Relaxed crystal structures

FeB3 (C2/m), relaxed in r2SCAN:
{"group": "C2/m", "cell": {"a": 6.955, "b": 2.904, "c": 5.88, "beta": 90.24}, "sites": [["Fe", "4i", 0.2896, 0, 0.7852], ["B", "4i", 0.992, 0, 0.276], ["B", "4i", 0.4254, 0, 0.1207], ["B", "4i", 0.1726, 0, 0.4719]]}

Fe2B7 (C2/m), relaxed in r2SCAN:
{"group": "C2/m", "cell": {"a": 26.23, "b": 2.939, "c": 6.933, "beta": 101.19}, "sites": [["Fe", "4i", 0.0666, 0, 0.3339], ["Fe", "4i", 0.5659, 0, 0.8373], ["Fe", "4i", 0.1958, 0, 0.0053], ["Fe", "4i", 0.7018, 0, 0.5114], ["B", "4i", 0.0575, 0, 0.0447], ["B", "4i", 0.9955, 0, 0.1401], ["B", "4i", 0.5392, 0, 0.5338], ["B", "4i", 0.492, 0, 0.705], ["B", "4i", 0.193, 0, 0.721], ["B", "4i", 0.0764, 0, 0.6258], ["B", "4i", 0.128, 0, 0.8064], ["B", "4i", 0.138, 0, 0.5353], ["B", "4i", 0.6757, 0, 0.2075], ["B", "4i", 0.5945, 0, 0.1407], ["B", "4i", 0.6284, 0, 0.3759], ["B", "4i", 0.6416, 0, 0.9692], ["B", "4i", 0.7284, 0, 0.8204], ["B", "4i", 0.2181, 0, 0.2969]]}

V5Fe8Al3 (Pm-3m), relaxed in r2SCAN:
{"group": "Pm-3m", "cell": {"a": 5.723}, "sites": [["Fe", "8g", 0.2465, 0.2465, 0.2465], ["V", "1a", 0, 0, 0], ["V", "1b", 0.5, 0.5, 0.5], ["V", "3d", 0.5, 0, 0], ["Al", "3c", 0, 0.5, 0.5]]}
